Relaxed structures: La4AsTe7

One point defect at a time was put into La4AsTe7: Te vacancy (site 3 of 5); As interstitial. The perfect cell has 24 atoms. Its lattice was held, and the atoms relaxed.

La4AsTe7 (P-4m2), relaxed in r2SCAN:
{"group": "P-4m2", "cell": {"a": 4.48, "c": 18.766}, "sites": [["As", "1a", 0, 0, 0], ["La", "2g", 0, 0.5, 0.3609], ["La", "2g", 0, 0.5, 0.8678], ["Te", "1b", 0.5, 0.5, 0], ["Te", "1c", 0.5, 0.5, 0.5], ["Te", "1d", 0, 0, 0.5], ["Te", "2g", 0, 0.5, 0.1837], ["Te", "2g", 0, 0.5, 0.6851]]}

A neutral Te vacancy (site 3 of 5) in La4AsTe7 (P-4m2), 24-atom cell, relaxed in r2SCAN:
{"group": "I-42m", "cell": {"a": 6.336, "c": 37.531}, "sites": [["As", "4e", 0, 0, 0.2499], ["La", "8i", 0.246, 0.246, 0.5683], ["La", "8i", 0.2491, 0.2491, 0.8167], ["Te", "2b", 0, 0, 0.5], ["Te", "4c", 0, 0.5, 0], ["Te", "4d", 0, 0.5, 0.25], ["Te", "8i", 0.2451, 0.2451, 0.9086], ["Te", "8i", 0.2481, 0.2481, 0.6575]]}

A neutral Te vacancy (site 3 of 5) in La4AsTe7 (P-4m2), 24-atom cell, relaxed in PBEsol:
{"group": "I-42m", "cell": {"a": 6.232, "c": 36.799}, "sites": [["As", "4e", 0, 0, 0.25], ["La", "8i", 0.247, 0.247, 0.568], ["La", "8i", 0.2491, 0.2491, 0.8169], ["Te", "2b", 0, 0, 0.5], ["Te", "4c", 0, 0.5, 0], ["Te", "4d", 0, 0.5, 0.25], ["Te", "8i", 0.246, 0.246, 0.9085], ["Te", "8i", 0.2484, 0.2484, 0.6575]]}

A neutral As interstitial in La4AsTe7 (P-4m2), 24-atom cell, relaxed in r2SCAN (doubtful: the cell's symmetry or starting geometry may have kept it from a lower structure):
25
Lattice="-4.4802 4.4802 0 -4.4802 -4.4802 0 4.4802 0 18.7656" pbc="T T T"
Te -2.24 -2.24 0.097
As -4.48 0 0.098
As 0 0 0.098
Te -2.24 2.24 0.117
La -4.471 -2.24 2.541
La -4.489 2.24 2.541
Te -6.72 -0.006 3.45
Te -2.24 0.006 3.45
Te -4.473 -2.24 5.892
Te -4.487 2.24 5.892
La -6.72 -0.014 6.725
La -2.24 0.014 6.725
Te -2.24 -2.24 9.255
Te -4.48 0 9.291
Te 0 0 9.291
Te -2.24 2.24 9.297
La -0.102 -2.24 11.844
La 0.102 2.24 11.844
Te 2.24 -0.233 12.603
Te -2.24 0.233 12.603
As -2.24 -2.24 14.429
Te 0.304 -2.24 15.355
Te -0.304 2.24 15.355
La -2.24 -0.074 16.48
La 2.24 0.074 16.48

A neutral As interstitial in La4AsTe7 (P-4m2), 24-atom cell, relaxed in PBEsol (doubtful: the cell's symmetry or starting geometry may have kept it from a lower structure):
25
Lattice="-4.4069 4.4069 0 -4.4069 -4.4069 0 4.4069 0 18.3994" pbc="T T T"
Te -2.203 -2.203 0.058
As -4.407 0 0.075
As 0 0 0.075
Te -2.203 2.203 0.119
La -4.394 -2.203 2.477
La -4.42 2.203 2.477
Te -6.61 -0.005 3.37
Te -2.203 0.005 3.37
Te -4.402 -2.203 5.797
Te -4.412 2.203 5.797
La -6.61 -0.015 6.616
La -2.203 0.015 6.616
Te -2.203 -2.203 9.07
Te -4.407 0 9.13
Te 0 0 9.13
Te -2.203 2.203 9.155
La -0.127 -2.203 11.581
La 0.127 2.203 11.581
Te 2.203 -0.263 12.472
Te -2.203 0.263 12.472
As -2.203 -2.203 13.889
Te 0.277 -2.203 15.106
Te -0.277 2.203 15.106
La -2.203 -0.11 16.138
La 2.203 0.11 16.138
